Relaxed surfaces of Mg2SSe (R-3m)

Miller indices refer to the conventional cell with roughly a = 3.8 Å, c = 18.4 Å. A slab's termination, or an adsorbate's site, needn't be the most stable one. Unless it was free, the lattice is the bulk crystal's, which may come from another functional.

A (10-14) slab (12 Mg, 6 S and 6 Se atoms), relaxed in r2SCAN:
24
Lattice="3.7757 0 0 0 7.5522 0 0 0 27.737" pbc="T T F"
Se 1.888 1.878 7.022
S 1.888 5.682 7.2
Mg 0 3.832 7.314
Mg 0 7.503 7.355
Mg 1.888 1.837 9.793
Mg 1.888 5.715 9.795
S 0 0.016 9.885
Se 0 3.759 9.901
Mg 0 0.059 12.522
S 1.888 1.888 12.528
Se 1.888 5.669 12.513
Mg 0 3.722 12.604
Mg 1.888 1.941 15.133
S 0 3.775 15.209
Mg 1.888 5.603 15.215
Se 0 7.546 15.224
Se 1.888 1.904 17.836
Mg 0 3.826 17.944
S 1.888 5.647 17.852
Mg 0 7.5 17.943
Mg 1.888 1.831 20.423
Mg 1.888 5.712 20.382
S 0 7.533 20.537
Se 0 3.785 20.715
